Relaxed structures from a DFT study of C on O's site next to interstitial Li in Ga2O3 (C2/m)

They can include metastable forms and reference structures, such as a clean host or a free molecule. Learned potentials proposed many of the starting structures, and made any amorphous part.

A periodic cell (CGa68LiO101, charge +1), relaxed in HSE06:
171
Lattice="-3.3664 -4.563 -11.2802 -1.3865 -12.168 5.6401 -10.8923 6.084 -5.6401" pbc="T T T"
Ga -13.723 1.563 -15.407
Li -12.198 -0.002 -14.227
O -13.173 -1.458 -13.592
O -13.173 1.457 -13.589
O -13.088 -4.564 -13.492
Ga -10.194 -3.044 -12.939
Ga -10.059 0.013 -12.847
O -9.23 -4.572 -12.644
O -9.183 -1.547 -12.62
Ga -13.438 -3.027 -12.38
Ga -13.433 -6.082 -12.322
Ga -13.568 0.002 -12.241
O -5.514 -4.409 -11.699
O -11.57 -3 -11.678
O -11.559 0.011 -11.71
O -11.552 -6.077 -11.64
O -13.59 -7.603 -10.906
O -7.46 -6.08 -10.918
O -13.596 -4.546 -10.925
O -7.499 -3 -10.911
O -13.622 -1.499 -10.948
C -3.663 -6.087 -10.552
Ga -11.71 -1.509 -10.255
Ga -11.698 1.522 -10.25
Ga -11.647 -10.608 -10.232
Ga -11.702 -7.587 -10.225
Ga -5.619 -6.086 -10.233
Ga -11.724 -4.554 -10.233
Ga -5.625 -3.007 -10.237
O -9.792 -7.588 -9.903
O -9.811 -4.548 -9.914
O -9.81 -1.494 -9.911
O -9.796 1.517 -9.907
Ga -8.802 -9.108 -9.606
Ga -8.808 -6.063 -9.618
Ga -8.83 -3.022 -9.618
Ga -8.789 0.005 -9.611
O -12.013 -9.114 -9.064
O -5.937 -7.637 -9.088
O -12.056 -6.073 -9.069
O -5.938 -4.539 -9.083
O -12.055 -3.021 -9.091
O -5.943 -1.492 -9.068
O -12.055 0.015 -9.097
O -12.009 3.056 -9.055
O -11.906 -12.165 -9.023
O -8.369 -12.155 -7.839
O -8.343 -9.101 -7.832
O -8.358 -6.069 -7.838
O -8.363 -3.032 -7.845
O -8.354 0.016 -7.835
Ga -5.439 -13.681 -7.286
Ga -5.441 -10.648 -7.309
Ga -11.578 -9.106 -7.29
Ga -5.497 -7.626 -7.316
Ga -11.595 -6.069 -7.296
Ga -5.501 -4.544 -7.313
Ga -11.595 -3.03 -7.31
Ga -5.452 -1.523 -7.304
Ga -11.598 -0.003 -7.309
Ga -11.675 2.982 -7.271
O -4.517 -6.083 -7.088
O -4.448 -12.164 -7.007
O -10.56 -10.598 -6.971
O -4.459 -9.118 -7.027
O -10.609 -7.585 -6.982
O -10.612 -4.55 -7.01
O -4.464 -3.051 -7.022
O -10.603 -1.513 -7.018
O -10.61 1.523 -6.986
Ga -8.661 -13.688 -6.688
Ga -8.65 -10.626 -6.676
Ga -8.696 -7.59 -6.674
Ga -8.703 -4.55 -6.684
Ga -2.553 -3.061 -6.734
Ga -8.687 -1.515 -6.688
Ga -8.681 1.522 -6.669
O -10.836 4.56 -6.433
O -6.801 -13.646 -6.009
O -6.782 -10.629 -6.004
O -12.953 -9.16 -6.019
O -6.808 -7.601 -5.996
O -12.93 -6.099 -5.985
O -6.815 -4.559 -5.999
O -6.797 -1.525 -6.007
O -6.776 1.514 -6.017
O -8.848 -12.143 -5.275
O -8.847 -9.111 -5.253
O -8.862 -6.087 -5.258
O -2.728 -4.568 -5.302
O -8.856 -3.043 -5.274
O -2.701 -1.54 -5.273
O -8.84 0 -5.275
O -8.78 3.024 -5.242
Ga -6.958 -12.153 -4.591
Ga -6.96 -9.12 -4.587
Ga -13.105 -7.611 -4.606
Ga -6.973 -6.088 -4.593
Ga -6.972 -3.045 -4.595
Ga -6.95 -0.013 -4.597
Ga -6.892 3.005 -4.601
O -5.096 -15.109 -4.267
O -5.042 -12.139 -4.263
O -5.045 -9.123 -4.275
O -5.049 -6.094 -4.32
O -11.181 -4.584 -4.255
O -5.057 -3.041 -4.284
O -11.184 -1.556 -4.265
O -5.04 -0.008 -4.282
O -11.234 1.415 -4.278
O -11.206 -7.623 -4.236
Ga -10.356 2.995 -4.129
Ga -4.044 -13.648 -3.975
Ga -4.041 -10.631 -3.98
Ga -10.198 -9.131 -3.971
Ga -4.067 -7.607 -3.981
Ga -10.209 -6.108 -3.967
Ga -4.089 -4.567 -3.999
Ga -10.191 -3.067 -3.971
Ga -4.057 -1.529 -3.987
Ga -10.185 -0.048 -3.984
O -7.308 -10.635 -3.43
O -7.301 -7.605 -3.421
O -7.303 -4.573 -3.432
O -7.305 -1.526 -3.437
O -7.259 1.516 -3.435
O -3.575 -13.699 -2.203
O -3.578 -10.658 -2.204
O -9.847 -9.083 -2.165
O -3.595 -7.619 -2.218
O -9.847 -6.136 -2.162
O -3.637 -4.591 -2.238
O -9.735 -3.058 -2.194
O -3.604 -1.526 -2.211
O -3.621 1.532 -2.224
Ga -6.815 -10.665 -1.668
Ga -6.799 -7.624 -1.662
Ga -6.824 -4.573 -1.665
Ga -6.852 -1.526 -1.664
O -5.832 -12.184 -1.375
O -5.826 -9.148 -1.377
O -5.842 -6.095 -1.38
O -5.86 -3.042 -1.375
O -11.988 -4.568 -1.326
Ga -3.935 -6.101 -1.054
Ga -3.965 -3.066 -1.075
Ga -3.965 0.014 -1.068
Ga -3.925 -12.177 -1.041
Ga -3.916 -9.139 -1.047
Ga -10.063 -4.566 -1.025
Ga -9.983 -7.609 -0.944
O -2.036 -9.142 -0.362
O -2.057 -6.125 -0.382
O -8.165 -4.563 -0.369
O -2.149 -3.198 -0.431
O -8.128 -7.612 -0.341
O -4.073 -10.677 0.373
O -4.09 -7.633 0.355
O -10.165 -6.071 0.403
O -4.133 -4.603 0.355
Ga -2.203 -7.628 1.044
Ga -2.254 -4.605 1.028
Ga -2.194 -10.659 1.057
O -6.396 -9.127 1.352
O -6.402 -6.076 1.378
Ga -5.434 -10.657 1.646
Ga -5.417 -7.601 1.66
O -2.491 -12.207 2.247
O -2.534 -9.149 2.218
O -2.574 -6.118 2.207
Ga -2.166 -12.108 4.025

A periodic cell (CGa68LiO101, charge -1), relaxed in HSE06:
171
Lattice="-3.3664 -4.563 -11.2802 -1.3865 -12.168 5.6401 -10.8923 6.084 -5.6401" pbc="T T T"
Ga -13.556 -1.517 -15.253
Ga -13.556 1.53 -15.246
O -13.043 -4.585 -13.503
O -13.059 -1.517 -13.493
O -13.039 1.55 -13.49
Ga -10.2 -3.07 -12.956
Ga -10.205 -0.024 -12.948
O -9.216 -4.593 -12.67
O -9.225 -1.547 -12.652
Ga -13.43 -6.091 -12.344
Ga -13.383 -3.054 -12.347
Ga -13.383 0.018 -12.337
O -11.548 -6.104 -11.663
O -11.542 -3.048 -11.657
O -5.416 -4.569 -11.64
O -11.538 0 -11.639
O -13.605 -7.618 -10.92
O -7.476 -6.095 -10.91
O -13.582 -4.594 -10.919
O -7.471 -3.054 -10.914
O -13.579 -1.52 -10.928
Ga -11.729 -7.616 -10.256
Ga -11.748 -10.675 -10.236
Ga -5.55 -6.079 -10.224
Ga -11.739 -4.561 -10.235
Ga -5.573 -3.033 -10.232
Ga -11.72 -1.514 -10.233
Ga -11.727 1.528 -10.221
O -9.827 -7.612 -9.98
O -9.842 -4.516 -9.975
O -3.635 -6.074 -9.913
O -9.818 -1.513 -9.915
O -9.847 1.494 -9.878
Ga -8.908 -9.178 -9.697
Ga -8.907 -6.048 -9.698
Ga -8.824 -3.027 -9.633
Ga -8.815 -0.001 -9.628
O -12.076 -12.198 -9.073
O -12.032 -9.135 -9.086
O -12.035 -6.093 -9.081
O -5.886 -4.56 -9.078
O -12.079 -3.034 -9.081
O -5.899 -1.504 -9.085
O -12.088 0 -9.07
O -12.062 3.055 -9.065
O -5.796 -7.596 -9.033
Li -7.367 -7.611 -8.167
O -8.422 -9.155 -7.941
O -8.42 -6.06 -7.945
O -8.386 -3.033 -7.865
O -8.363 -0.002 -7.852
O -8.386 -12.185 -7.848
Ga -5.454 -13.68 -7.294
Ga -5.434 -10.636 -7.286
Ga -11.589 -9.139 -7.302
Ga -11.594 -6.078 -7.297
Ga -5.432 -4.558 -7.297
Ga -11.617 -3.03 -7.304
Ga -5.44 -1.509 -7.311
Ga -11.612 0.005 -7.301
Ga -11.604 3.045 -7.291
Ga -5.314 -7.597 -7.113
O -4.444 -12.171 -7.021
O -10.621 -10.671 -7.033
O -4.355 -9.172 -7.029
O -10.621 -7.607 -7.001
O -4.354 -6.024 -7.032
O -10.628 -4.543 -7.04
O -4.44 -3.025 -7.028
O -10.623 -1.512 -7.018
O -10.622 1.52 -7.008
O -10.615 4.564 -7
Ga -8.694 -13.691 -6.679
Ga -8.692 -10.632 -6.709
Ga -8.696 -4.58 -6.715
Ga -2.534 -3.031 -6.686
Ga -8.699 -1.528 -6.694
Ga -8.7 1.508 -6.681
Ga -8.789 -7.606 -6.415
O -6.81 -10.74 -6.053
O -6.809 -4.471 -6.066
O -6.8 -13.709 -6.005
O -12.926 -9.111 -5.997
C -6.858 -7.607 -6.013
O -12.934 -6.079 -5.991
O -6.792 -1.507 -6.027
O -6.793 1.518 -6.027
O -8.865 -12.197 -5.276
O -8.996 -9.235 -5.276
O -9 -5.974 -5.282
O -2.685 -4.532 -5.273
O -8.864 -3.016 -5.292
O -2.709 -1.509 -5.276
O -8.85 -0.003 -5.29
O -8.857 3.027 -5.275
Ga -6.958 -12.139 -4.617
Ga -6.905 -9.037 -4.637
Ga -13.103 -7.594 -4.592
Ga -6.904 -6.175 -4.641
Ga -6.951 -3.076 -4.636
Ga -6.951 -0.021 -4.623
Ga -6.969 3.023 -4.602
O -5.042 -15.207 -4.266
O -5.03 -12.165 -4.274
O -5.026 -3.05 -4.28
O -11.188 -1.511 -4.266
O -5.04 -0.013 -4.278
O -11.161 1.519 -4.275
O -4.967 -9.133 -4.198
O -11.206 -7.6 -4.239
O -4.966 -6.076 -4.201
O -11.232 -4.525 -4.237
Ga -4.057 -13.687 -3.978
Ga -4.021 -10.66 -3.963
Ga -3.999 -7.604 -3.954
Ga -4.017 -4.552 -3.959
Ga -10.195 -3.032 -3.995
Ga -4.054 -1.529 -3.977
Ga -10.183 -0.002 -3.983
Ga -10.255 -9.149 -3.948
Ga -10.254 -6.052 -3.95
O -7.259 -10.602 -3.478
O -7.266 -4.61 -3.493
O -7.286 -1.548 -3.468
O -7.29 1.493 -3.452
O -7.379 -7.604 -3.329
O -3.582 -13.678 -2.206
O -3.563 -10.655 -2.184
O -9.778 -9.141 -2.188
O -3.556 -7.599 -2.17
O -9.778 -6.084 -2.188
O -3.562 -4.545 -2.18
O -9.73 -3.052 -2.218
O -3.595 -1.527 -2.201
O -3.609 1.511 -2.201
Ga -6.835 -10.624 -1.697
Ga -6.849 -4.586 -1.711
Ga -6.849 -1.547 -1.691
Ga -6.834 -7.601 -1.618
O -5.845 -12.149 -1.385
O -11.998 -4.557 -1.361
O -5.855 -3.064 -1.405
O -5.835 -9.123 -1.334
O -5.835 -6.077 -1.345
Ga -3.932 -12.164 -1.039
Ga -3.929 -9.122 -1.041
Ga -10.084 -7.616 -1.045
Ga -3.928 -6.073 -1.038
Ga -10.08 -4.563 -1.048
Ga -3.944 -3.041 -1.03
Ga -3.935 -0.008 -1.046
O -8.188 -4.58 -0.395
O -2.051 -9.115 -0.347
O -8.206 -7.623 -0.345
O -2.046 -6.068 -0.345
O -2.044 -3.031 -0.343
O -4.099 -10.646 0.376
O -4.098 -7.594 0.382
O -10.245 -6.085 0.369
O -4.103 -4.545 0.383
Ga -2.228 -10.63 1.06
Ga -2.213 -7.592 1.063
Ga -2.185 -4.556 1.062
O -6.48 -6.148 1.323
O -6.444 -9.147 1.375
Ga -5.45 -10.659 1.663
Ga -5.451 -7.631 1.661
O -2.556 -12.159 2.216
O -2.573 -9.107 2.219
O -2.525 -6.068 2.216
Ga -2.089 -12.164 3.987

A periodic cell (CGa68LiO101, charge +1), relaxed in DD-r2SCAN (26.5% exact exchange):
171
Lattice="-3.3153 -4.5262 -11.2031 -1.3831 -12.0698 5.6015 -10.7797 6.0349 -5.6015" pbc="T T T"
Ga -13.561 1.564 -15.297
Li -12.069 -0.001 -14.162
O -13.016 -1.45 -13.497
O -13.015 1.452 -13.494
O -12.934 -4.527 -13.399
Ga -10.081 -3.02 -12.85
Ga -9.949 0.014 -12.759
O -9.12 -4.536 -12.561
O -9.075 -1.533 -12.536
Ga -13.29 -3.003 -12.291
Ga -13.284 -6.032 -12.237
Ga -13.407 0.004 -12.162
O -11.421 -6.027 -11.556
O -5.438 -4.378 -11.615
O -11.438 -2.977 -11.592
O -11.429 0.012 -11.625
O -13.454 -4.507 -10.854
O -13.476 -1.486 -10.876
O -13.446 -7.54 -10.835
O -7.376 -6.031 -10.849
O -7.413 -2.976 -10.841
C -3.604 -6.037 -10.459
Ga -11.519 -10.521 -10.163
Ga -11.576 -7.525 -10.156
Ga -5.553 -6.036 -10.167
Ga -11.598 -4.515 -10.165
Ga -5.558 -2.981 -10.168
Ga -11.585 -1.497 -10.182
Ga -11.573 1.512 -10.178
O -9.685 -7.526 -9.834
O -9.704 -4.51 -9.844
O -9.703 -1.481 -9.841
O -9.689 1.505 -9.836
Ga -8.705 -6.013 -9.553
Ga -8.727 -2.997 -9.552
Ga -8.697 -9.033 -9.54
Ga -8.685 0.005 -9.544
O -11.776 -12.066 -8.962
O -11.89 -9.039 -9.001
O -5.873 -7.574 -9.028
O -11.935 -6.022 -9.008
O -5.874 -4.502 -9.022
O -11.935 -2.996 -9.027
O -5.882 -1.478 -9.006
O -11.933 0.016 -9.033
O -11.886 3.033 -8.991
O -8.27 -12.056 -7.786
O -8.243 -9.027 -7.779
O -8.257 -6.02 -7.786
O -8.263 -3.007 -7.792
O -8.255 0.016 -7.782
Ga -5.383 -10.562 -7.259
Ga -5.437 -7.562 -7.267
Ga -5.44 -4.508 -7.264
Ga -11.479 -3.004 -7.259
Ga -5.394 -1.511 -7.255
Ga -11.481 -0.001 -7.258
Ga -5.381 -13.571 -7.236
Ga -11.461 -9.03 -7.24
Ga -11.479 -6.018 -7.247
Ga -11.55 2.965 -7.22
O -4.393 -12.065 -6.962
O -4.404 -9.043 -6.982
O -4.456 -6.034 -7.044
O -10.497 -4.512 -6.965
O -4.408 -3.026 -6.978
O -10.489 -1.5 -6.972
O -10.448 -10.51 -6.925
O -10.495 -7.521 -6.938
O -10.496 1.513 -6.937
Ga -2.516 -3.033 -6.684
Ga -8.568 -13.576 -6.643
Ga -8.557 -10.539 -6.631
Ga -8.601 -7.527 -6.628
Ga -8.608 -4.514 -6.638
Ga -8.593 -1.503 -6.642
Ga -8.586 1.508 -6.622
O -10.707 4.524 -6.395
O -6.725 -13.536 -5.964
O -6.706 -10.543 -5.959
O -12.817 -9.084 -5.974
O -6.73 -7.538 -5.952
O -6.737 -4.522 -5.956
O -6.721 -1.512 -5.963
O -6.699 1.502 -5.973
O -12.795 -6.049 -5.941
O -2.693 -4.529 -5.268
O -8.759 -12.044 -5.243
O -8.757 -9.037 -5.221
O -8.772 -6.036 -5.227
O -8.766 -3.018 -5.242
O -2.669 -1.527 -5.24
O -8.75 0 -5.241
O -8.691 2.997 -5.204
Ga -6.887 -12.053 -4.561
Ga -6.888 -9.044 -4.557
Ga -12.973 -7.549 -4.576
Ga -6.901 -6.038 -4.563
Ga -6.9 -3.02 -4.565
Ga -6.878 -0.012 -4.566
Ga -6.819 2.982 -4.569
O -4.997 -6.044 -4.288
O -5.004 -3.016 -4.253
O -4.987 -0.008 -4.251
O -5.045 -14.979 -4.234
O -4.992 -12.037 -4.231
O -4.993 -9.047 -4.243
O -11.092 -7.561 -4.206
O -11.07 -4.547 -4.223
O -11.074 -1.545 -4.232
O -11.125 1.398 -4.245
Ga -10.245 2.96 -4.096
Ga -3.993 -10.542 -3.952
Ga -4.016 -7.544 -3.954
Ga -4.037 -4.529 -3.972
Ga -4.008 -1.516 -3.96
Ga -10.077 -0.051 -3.955
Ga -3.994 -13.531 -3.947
Ga -10.089 -9.058 -3.942
Ga -10.099 -6.059 -3.939
Ga -10.083 -3.043 -3.944
O -7.244 -10.547 -3.406
O -7.238 -7.542 -3.398
O -7.238 -4.535 -3.409
O -7.24 -1.513 -3.414
O -7.191 1.504 -3.41
O -3.529 -13.586 -2.188
O -3.533 -10.57 -2.189
O -3.549 -7.557 -2.203
O -3.591 -4.554 -2.223
O -9.633 -3.032 -2.18
O -3.559 -1.514 -2.197
O -3.577 1.521 -2.209
O -9.746 -9.009 -2.148
O -9.746 -6.086 -2.146
Ga -6.753 -10.579 -1.657
Ga -6.762 -4.536 -1.654
Ga -6.791 -1.513 -1.653
Ga -6.743 -7.563 -1.65
O -5.772 -12.085 -1.369
O -5.768 -9.073 -1.371
O -5.785 -6.047 -1.375
O -5.802 -3.017 -1.369
O -11.871 -4.531 -1.316
Ga -3.925 -3.04 -1.067
Ga -3.925 0.014 -1.061
Ga -3.885 -12.077 -1.033
Ga -3.877 -9.064 -1.039
Ga -3.896 -6.052 -1.047
Ga -9.964 -4.527 -1.017
Ga -9.902 -7.546 -0.934
O -2.014 -9.068 -0.355
O -2.036 -6.074 -0.375
O -8.085 -4.524 -0.363
O -2.124 -3.166 -0.424
O -8.056 -7.549 -0.336
O -4.055 -7.571 0.348
O -4.098 -4.565 0.348
O -4.038 -10.591 0.366
O -10.072 -6.018 0.403
Ga -2.176 -10.573 1.05
Ga -2.187 -7.566 1.037
Ga -2.238 -4.568 1.02
O -6.338 -9.052 1.344
O -6.343 -6.025 1.369
Ga -5.381 -10.571 1.635
Ga -5.364 -7.539 1.649
O -2.477 -12.109 2.232
O -2.523 -9.075 2.204
O -2.565 -6.069 2.192
Ga -2.151 -12.014 3.998

A periodic cell (CGa68LiO101, charge -1), relaxed in DD-r2SCAN (26.5% exact exchange):
171
Lattice="-3.3153 -4.5262 -11.2031 -1.3831 -12.0698 5.6015 -10.7797 6.0349 -5.6015" pbc="T T T"
Ga -13.394 -1.504 -15.147
Ga -13.392 1.52 -15.139
O -12.882 -4.547 -13.409
O -12.899 -1.503 -13.4
O -12.877 1.541 -13.397
Ga -10.082 -3.044 -12.866
Ga -10.088 -0.024 -12.859
O -9.101 -4.555 -12.582
O -9.109 -1.534 -12.567
Ga -13.277 -6.04 -12.257
Ga -13.228 -3.028 -12.26
Ga -13.227 0.021 -12.25
O -11.413 -6.051 -11.577
O -5.338 -4.53 -11.555
O -11.406 -3.02 -11.571
O -11.402 0.001 -11.554
O -13.434 -1.505 -10.856
O -13.457 -7.554 -10.847
O -7.384 -6.044 -10.835
O -13.435 -4.555 -10.846
O -7.379 -3.028 -10.842
Ga -11.617 -10.587 -10.166
Ga -11.6 -7.553 -10.184
Ga -5.476 -6.027 -10.154
Ga -11.609 -4.522 -10.164
Ga -5.501 -3.007 -10.16
Ga -11.59 -1.5 -10.162
Ga -11.595 1.519 -10.15
O -9.715 -7.548 -9.91
O -9.731 -4.475 -9.903
O -3.58 -6.023 -9.843
O -9.706 -1.498 -9.843
O -9.733 1.487 -9.805
Ga -8.803 -9.103 -9.633
Ga -8.802 -5.996 -9.633
Ga -8.715 -2.999 -9.565
Ga -8.706 0.003 -9.56
O -11.95 -12.098 -9.01
O -11.905 -9.059 -9.023
O -5.718 -7.534 -8.972
O -11.909 -6.042 -9.017
O -5.82 -4.522 -9.013
O -11.954 -3.006 -9.017
O -5.833 -1.491 -9.021
O -11.962 0.003 -9.007
O -11.936 3.033 -9.002
Li -7.279 -7.548 -8.115
O -8.33 -9.08 -7.887
O -8.328 -6.008 -7.889
O -8.281 -12.085 -7.794
O -8.281 -3.005 -7.809
O -8.257 0 -7.797
Ga -11.467 -9.064 -7.251
Ga -11.497 -3.001 -7.253
Ga -5.378 -1.495 -7.259
Ga -5.391 -13.566 -7.243
Ga -5.372 -10.547 -7.236
Ga -11.473 -6.027 -7.245
Ga -5.369 -4.521 -7.245
Ga -11.491 0.008 -7.25
Ga -11.482 3.023 -7.241
Ga -5.243 -7.534 -7.07
O -4.385 -12.07 -6.975
O -10.504 -10.585 -6.985
O -4.291 -9.099 -6.987
O -10.505 -7.544 -6.952
O -4.291 -5.971 -6.99
O -10.512 -4.502 -6.992
O -4.38 -2.999 -6.982
O -10.505 -1.497 -6.971
O -10.503 1.511 -6.962
O -10.496 4.53 -6.954
Ga -8.595 -10.546 -6.66
Ga -8.599 -4.539 -6.666
Ga -8.595 -13.579 -6.632
Ga -2.493 -3.004 -6.637
Ga -8.6 -1.513 -6.646
Ga -8.601 1.498 -6.633
Ga -8.688 -7.543 -6.381
O -6.719 -13.597 -5.959
O -6.729 -10.651 -6.006
C -6.772 -7.544 -5.977
O -6.729 -4.434 -6.018
O -6.711 -1.493 -5.98
O -6.712 1.506 -5.98
O -12.787 -9.035 -5.95
O -12.795 -6.027 -5.945
O -8.77 -2.989 -5.258
O -8.755 -0.002 -5.255
O -8.771 -12.098 -5.243
O -8.896 -9.16 -5.242
O -8.9 -5.922 -5.248
O -2.649 -4.494 -5.24
O -2.673 -1.495 -5.242
O -8.762 3.004 -5.241
Ga -6.883 -12.041 -4.583
Ga -6.834 -8.964 -4.61
Ga -12.967 -7.531 -4.559
Ga -6.832 -6.121 -4.614
Ga -6.876 -3.048 -4.602
Ga -6.874 -0.019 -4.59
Ga -6.892 3 -4.57
O -4.985 -15.084 -4.231
O -4.975 -12.066 -4.24
O -4.916 -9.06 -4.164
O -11.087 -7.537 -4.205
O -4.915 -6.022 -4.167
O -11.115 -4.489 -4.202
O -4.97 -3.022 -4.246
O -11.073 -1.498 -4.232
O -4.983 -0.011 -4.244
O -11.044 1.507 -4.243
Ga -10.083 -3.007 -3.965
Ga -10.069 -0.001 -3.953
Ga -4.004 -13.575 -3.948
Ga -3.969 -10.573 -3.934
Ga -10.137 -9.072 -3.918
Ga -3.952 -7.541 -3.928
Ga -10.137 -6.002 -3.92
Ga -3.964 -4.512 -3.931
Ga -3.999 -1.515 -3.947
O -7.192 -10.516 -3.452
O -7.199 -4.57 -3.467
O -7.215 -1.533 -3.441
O -7.219 1.483 -3.425
O -7.311 -7.541 -3.31
O -3.533 -13.566 -2.19
O -3.513 -10.568 -2.168
O -9.668 -9.065 -2.17
O -3.509 -7.536 -2.157
O -9.669 -6.032 -2.17
O -3.513 -4.507 -2.164
O -9.622 -3.025 -2.201
O -3.546 -1.513 -2.184
O -3.559 1.5 -2.185
Ga -6.77 -10.537 -1.685
Ga -6.784 -4.548 -1.699
Ga -6.783 -1.533 -1.678
Ga -6.769 -7.538 -1.61
O -5.782 -12.049 -1.377
O -11.877 -4.518 -1.353
O -5.791 -3.038 -1.395
O -5.773 -9.047 -1.328
O -5.773 -6.026 -1.338
Ga -3.889 -12.064 -1.029
Ga -3.886 -9.046 -1.033
Ga -9.981 -7.552 -1.036
Ga -3.884 -6.024 -1.03
Ga -9.978 -4.524 -1.038
Ga -3.899 -3.015 -1.021
Ga -3.891 -0.006 -1.036
O -8.104 -4.541 -0.386
O -2.025 -9.039 -0.34
O -8.121 -7.56 -0.34
O -2.02 -6.018 -0.338
O -2.018 -3.005 -0.337
O -4.06 -10.558 0.371
O -4.059 -7.531 0.376
O -10.148 -6.033 0.365
O -4.063 -4.506 0.38
Ga -2.206 -10.543 1.054
Ga -2.191 -7.529 1.056
Ga -2.162 -4.519 1.055
O -6.419 -6.099 1.316
O -6.383 -9.072 1.369
Ga -5.392 -10.571 1.653
Ga -5.393 -7.569 1.65
O -2.54 -12.06 2.202
O -2.556 -9.032 2.205
O -2.51 -6.017 2.202
Ga -2.077 -12.063 3.961

A periodic cell (CGa68LiO101, charge +1), relaxed in r2SCAN:
171
Lattice="-3.3555 -4.5596 -11.2827 -1.3864 -12.1589 5.6413 -10.8701 6.0794 -5.6413" pbc="T T T"
Ga -13.69 1.573 -15.405
Li -12.178 -0.001 -14.259
O -13.129 -1.463 -13.592
O -13.128 1.464 -13.589
O -13.042 -4.561 -13.494
Ga -10.176 -3.042 -12.944
Ga -10.04 0.014 -12.85
O -9.207 -4.569 -12.652
O -9.16 -1.546 -12.626
Ga -13.41 -3.025 -12.38
Ga -13.403 -6.077 -12.325
Ga -13.532 0.003 -12.248
O -5.494 -4.414 -11.694
O -11.541 -3 -11.672
O -11.532 0.012 -11.703
O -11.524 -6.072 -11.636
O -13.595 -1.499 -10.955
O -13.564 -7.596 -10.914
O -7.448 -6.076 -10.929
O -13.572 -4.541 -10.934
O -7.485 -3 -10.921
C -3.649 -6.082 -10.524
Ga -11.687 -1.507 -10.254
Ga -11.675 1.521 -10.25
Ga -11.619 -10.599 -10.235
Ga -11.677 -7.581 -10.227
Ga -5.607 -6.08 -10.241
Ga -11.7 -4.548 -10.236
Ga -5.615 -3.003 -10.239
O -9.772 -7.581 -9.9
O -9.791 -4.544 -9.912
O -9.791 -1.492 -9.908
O -9.776 1.516 -9.903
Ga -8.775 -9.098 -9.605
Ga -8.784 -6.057 -9.618
Ga -8.806 -3.019 -9.618
Ga -8.765 0.006 -9.609
O -12.002 -9.106 -9.066
O -5.942 -7.631 -9.093
O -12.048 -6.066 -9.072
O -5.943 -4.534 -9.088
O -12.047 -3.018 -9.092
O -5.949 -1.488 -9.07
O -12.046 0.016 -9.097
O -12.001 3.054 -9.058
O -11.876 -12.155 -9.026
O -8.335 -12.145 -7.841
O -8.308 -9.093 -7.833
O -8.322 -6.064 -7.84
O -8.328 -3.029 -7.847
O -8.319 0.017 -7.836
Ga -5.432 -13.672 -7.29
Ga -5.435 -10.641 -7.314
Ga -11.559 -9.096 -7.294
Ga -5.49 -7.62 -7.323
Ga -11.577 -6.063 -7.302
Ga -5.493 -4.54 -7.319
Ga -11.576 -3.026 -7.314
Ga -5.446 -1.521 -7.308
Ga -11.578 0 -7.312
Ga -11.651 2.985 -7.276
O -4.501 -6.078 -7.105
O -4.437 -12.155 -7.014
O -10.537 -10.587 -6.975
O -4.449 -9.111 -7.033
O -10.585 -7.577 -6.986
O -10.588 -4.545 -7.016
O -4.453 -3.048 -7.029
O -10.579 -1.51 -7.023
O -10.585 1.524 -6.989
Ga -8.643 -13.676 -6.691
Ga -8.631 -10.617 -6.679
Ga -8.676 -7.583 -6.677
Ga -8.684 -4.546 -6.685
Ga -2.545 -3.056 -6.734
Ga -8.668 -1.514 -6.689
Ga -8.66 1.521 -6.669
O -10.795 4.557 -6.441
O -6.784 -13.637 -6.004
O -6.766 -10.621 -5.999
O -12.923 -9.15 -6.014
O -6.79 -7.594 -5.992
O -12.9 -6.093 -5.981
O -6.797 -4.555 -5.995
O -6.78 -1.523 -6.002
O -6.757 1.512 -6.012
O -8.834 -12.134 -5.283
O -8.832 -9.103 -5.261
O -8.847 -6.08 -5.267
O -2.723 -4.562 -5.308
O -8.841 -3.04 -5.281
O -2.698 -1.538 -5.281
O -8.825 0 -5.28
O -8.764 3.018 -5.242
Ga -6.946 -12.141 -4.591
Ga -6.947 -9.111 -4.588
Ga -13.079 -7.606 -4.608
Ga -6.96 -6.082 -4.594
Ga -6.959 -3.042 -4.596
Ga -6.936 -0.012 -4.597
Ga -6.876 3.004 -4.601
O -5.09 -15.09 -4.261
O -5.036 -12.126 -4.259
O -5.038 -9.114 -4.271
O -5.04 -6.088 -4.32
O -11.161 -4.58 -4.251
O -5.048 -3.038 -4.28
O -11.165 -1.556 -4.26
O -5.03 -0.009 -4.278
O -11.217 1.408 -4.272
O -11.186 -7.617 -4.225
Ga -10.334 2.984 -4.124
Ga -4.03 -13.631 -3.973
Ga -4.029 -10.62 -3.978
Ga -10.171 -9.124 -3.969
Ga -4.053 -7.6 -3.98
Ga -10.182 -6.103 -3.965
Ga -4.075 -4.562 -3.997
Ga -10.166 -3.066 -3.969
Ga -4.043 -1.528 -3.985
Ga -10.159 -0.051 -3.981
O -7.314 -10.625 -3.431
O -7.307 -7.598 -3.423
O -7.308 -4.568 -3.434
O -7.309 -1.524 -3.438
O -7.259 1.515 -3.435
O -3.55 -13.686 -2.204
O -3.554 -10.649 -2.204
O -9.812 -9.077 -2.164
O -3.57 -7.612 -2.219
O -9.812 -6.129 -2.161
O -3.612 -4.587 -2.238
O -9.7 -3.054 -2.194
O -3.579 -1.525 -2.212
O -3.597 1.531 -2.224
Ga -6.807 -10.656 -1.671
Ga -6.797 -7.618 -1.665
Ga -6.817 -4.569 -1.669
Ga -6.846 -1.524 -1.667
O -5.819 -12.174 -1.382
O -5.814 -9.139 -1.384
O -5.831 -6.091 -1.388
O -5.848 -3.039 -1.381
O -11.964 -4.565 -1.329
Ga -3.927 -6.097 -1.056
Ga -3.957 -3.062 -1.075
Ga -3.957 0.013 -1.069
Ga -3.917 -12.167 -1.042
Ga -3.908 -9.132 -1.048
Ga -10.042 -4.561 -1.024
Ga -9.977 -7.602 -0.944
O -2.03 -9.134 -0.356
O -2.051 -6.118 -0.375
O -8.146 -4.556 -0.363
O -2.14 -3.186 -0.424
O -8.116 -7.604 -0.336
O -4.086 -7.626 0.348
O -4.129 -4.597 0.347
O -4.069 -10.669 0.366
O -10.149 -6.061 0.405
Ga -2.202 -7.622 1.045
Ga -2.254 -4.602 1.028
Ga -2.191 -10.651 1.057
O -6.383 -9.12 1.354
O -6.388 -6.069 1.379
Ga -5.419 -10.65 1.649
Ga -5.403 -7.594 1.662
O -2.505 -12.198 2.245
O -2.549 -9.142 2.219
O -2.592 -6.114 2.207
Ga -2.165 -12.102 4.022
